Relaxed structures: P6/mmm NbB2(11-20) on Pnma Ca2GeO4(100)

2 cells of NbB2(11-20) on 1 of Ca2GeO4(100), with [1-100] along [001]; the film is strained by +2.0% and −2.4% in the plane and +0.0% along its normal. The learned potential PET-MAD placed the film on the substrate, for up to three pairs of terminations. DFT then relaxed up to 6 Å on each side of the interface, with the rest of the substrate held and the rest of the film rigid, and the same atoms of each slab alone.

The interface (32 B, 16 Ca, 8 Ge, 16 Nb and 32 O atoms), relaxed in r2SCAN+rVV10:
104
Lattice="5.2371 0 0 0 6.7692 0 0 0 48" pbc="T T F"
Ca 2.791 1.692 6.909
O 3.718 3.599 7.291
O 3.717 6.556 7.294
Ge 3.054 5.076 7.999
O 1.338 5.077 8.198
O 1.485 1.69 8.603
Ca 0.047 3.426 9.102
Ca 0.047 6.723 9.107
O 3.817 5.074 9.627
O 4.006 1.692 10.114
Ge 2.271 1.691 10.232
O 1.504 0.299 10.983
O 1.502 3.083 10.982
Ca 2.599 5.076 11.566
Ca 5.195 1.692 12.247
O 4.105 3.677 12.889
O 4.105 6.477 12.889
O 1.386 5.077 13.698
Ge 4.877 5.077 13.659
O 1.111 1.692 14.225
Ca 2.619 0 14.753
Ca 2.619 3.385 14.753
O 4.126 5.077 15.28
Ge 0.36 1.692 15.847
O 3.851 1.692 15.807
O 1.132 0.292 16.617
O 1.132 3.092 16.617
Ca 0.042 5.077 17.258
Ca 2.66 1.692 17.924
O 3.75 3.677 18.566
O 3.75 6.477 18.566
Ge 2.979 5.077 19.336
O 1.232 5.077 19.375
O 1.508 1.692 19.902
Ca 0 0 20.43
Ca 0 3.385 20.43
O 3.729 5.077 20.958
Ge 2.258 1.692 21.524
O 4.005 1.692 21.485
O 1.487 0.292 22.294
O 1.487 3.092 22.294
Ca 2.577 5.077 22.935
Ca 0.015 1.692 23.644
O 4.125 3.665 24.117
O 4.125 6.487 24.117
Ge 4.877 5.076 24.848
O 1.365 5.076 25.102
O 1.186 1.691 25.708
Ca 2.69 0.06 26.106
Ca 2.69 3.322 26.106
O 4.021 5.076 26.409
O 4.014 1.691 27.018
Ge 0.467 1.691 27.374
O 1.232 0.223 28.06
O 1.232 3.159 28.06
Ca 0.086 5.075 28.056
Nb 1.613 0.055 30.313
B 3.389 1.69 30.333
Nb 1.613 3.325 30.313
B 3.398 5.075 30.303
B 5.077 1.69 30.377
B 5.086 5.075 30.454
Nb 4.233 0.009 31.844
Nb 4.233 3.371 31.844
B 2.486 5.075 31.823
B 0.747 1.69 31.868
B 2.48 1.69 31.859
B 0.765 5.075 31.876
B 3.357 1.69 33.422
B 5.109 1.69 33.422
Nb 1.615 3.387 33.427
B 3.363 5.075 33.404
B 5.109 5.075 33.422
Nb 1.615 6.762 33.427
Nb 4.233 3.384 34.938
Nb 4.233 6.765 34.938
B 0.739 1.69 34.964
B 2.49 1.69 34.964
B 0.739 5.075 34.966
B 2.492 5.075 34.959
B 3.359 1.69 36.512
B 5.107 1.69 36.513
Nb 1.613 3.383 36.512
B 3.359 5.075 36.512
B 5.107 5.075 36.513
Nb 1.613 6.767 36.512
B 0.742 1.689 38.049
B 2.486 1.688 38.049
B 0.742 5.073 38.049
B 2.486 5.073 38.049
Nb 4.232 3.383 38.051
Nb 4.232 6.767 38.051
B 3.358 1.688 39.601
B 5.108 1.689 39.602
Nb 1.615 3.382 39.635
B 3.358 5.073 39.601
B 5.108 5.074 39.602
Nb 1.615 6.766 39.635
B 0.763 1.688 41.118
B 2.469 1.691 41.119
Nb 4.232 3.38 41.056
B 0.763 5.073 41.118
B 2.469 5.075 41.119
Nb 4.232 6.765 41.056

The slab of Pnma Ca2GeO4(100) alone (16 Ca, 8 Ge and 32 O atoms), relaxed in r2SCAN+rVV10:
56
Lattice="5.2371 0 0 0 6.7692 0 0 0 34.56" pbc="T T F"
Ca 2.791 1.692 6.599
O 3.718 3.599 6.981
O 3.717 6.556 6.984
Ge 3.054 5.076 7.689
O 1.338 5.077 7.888
O 1.485 1.69 8.293
Ca 0.047 3.426 8.792
Ca 0.047 6.723 8.796
O 3.817 5.074 9.317
O 4.006 1.692 9.804
Ge 2.271 1.691 9.922
O 1.504 0.299 10.673
O 1.502 3.083 10.672
Ca 2.599 5.076 11.256
Ca 5.195 1.692 11.937
O 4.105 3.677 12.578
O 4.105 6.477 12.578
Ge 4.877 5.077 13.348
O 1.386 5.077 13.387
O 1.111 1.692 13.914
Ca 2.619 0 14.442
Ca 2.619 3.385 14.442
O 4.126 5.077 14.97
Ge 0.36 1.692 15.536
O 3.851 1.692 15.497
O 1.132 0.292 16.306
O 1.132 3.092 16.306
Ca 0.042 5.077 16.948
Ca 2.66 1.692 17.614
O 3.75 3.677 18.255
O 3.75 6.477 18.255
Ge 2.979 5.077 19.026
O 1.232 5.077 19.065
O 1.508 1.692 19.592
Ca 0 0 20.119
Ca 0 3.385 20.119
O 3.729 5.077 20.647
Ge 2.258 1.692 21.213
O 4.005 1.692 21.174
O 1.487 0.292 21.983
O 1.487 3.092 21.983
Ca 2.577 5.077 22.625
Ca 5.216 1.692 23.303
O 4.122 3.685 23.892
O 4.121 6.47 23.892
Ge 4.889 5.077 24.646
O 1.387 5.077 24.767
O 1.199 1.693 25.24
Ca 2.666 0.046 25.768
Ca 2.666 3.34 25.768
O 4.101 5.077 26.275
O 3.952 1.693 26.675
Ge 0.433 1.693 26.865
O 1.097 0.218 27.58
O 1.097 3.168 27.579
Ca 0.18 5.078 27.954

The strained slab of P6/mmm NbB2(11-20) alone (32 B and 16 Nb atoms), relaxed in r2SCAN+rVV10:
48
Lattice="5.2371 0 0 0 6.7692 0 0 0 24" pbc="T T F"
B 3.351 1.69 6.587
B 5.049 1.69 6.587
B 3.351 5.074 6.587
B 5.049 5.074 6.587
Nb 1.581 3.381 6.67
Nb 1.581 6.766 6.67
B 0.706 1.69 8.114
B 2.457 1.69 8.114
Nb 4.2 3.382 8.087
B 0.706 5.074 8.114
B 2.457 5.074 8.114
Nb 4.2 6.767 8.087
B 3.326 1.69 9.672
B 5.074 1.69 9.672
Nb 1.581 3.382 9.676
B 3.326 5.074 9.672
B 5.074 5.074 9.672
Nb 1.581 6.767 9.676
B 0.705 1.69 11.22
B 2.457 1.69 11.22
Nb 4.2 3.382 11.2
B 0.705 5.075 11.22
B 2.457 5.075 11.22
Nb 4.2 6.767 11.2
B 3.327 1.691 12.772
B 5.074 1.69 12.773
Nb 1.581 3.383 12.773
B 3.327 5.075 12.772
B 5.074 5.075 12.773
Nb 1.581 6.767 12.773
B 0.709 1.689 14.31
B 2.453 1.689 14.309
Nb 4.2 3.383 14.312
B 0.709 5.073 14.31
B 2.453 5.073 14.309
Nb 4.2 6.767 14.312
B 3.326 1.689 15.862
B 5.075 1.689 15.862
Nb 1.582 3.382 15.895
B 3.326 5.073 15.862
B 5.075 5.074 15.862
Nb 1.582 6.766 15.895
Nb 4.199 3.38 17.317
Nb 4.199 6.765 17.317
B 0.73 1.688 17.378
B 2.436 1.691 17.379
B 0.73 5.073 17.378
B 2.436 5.075 17.379
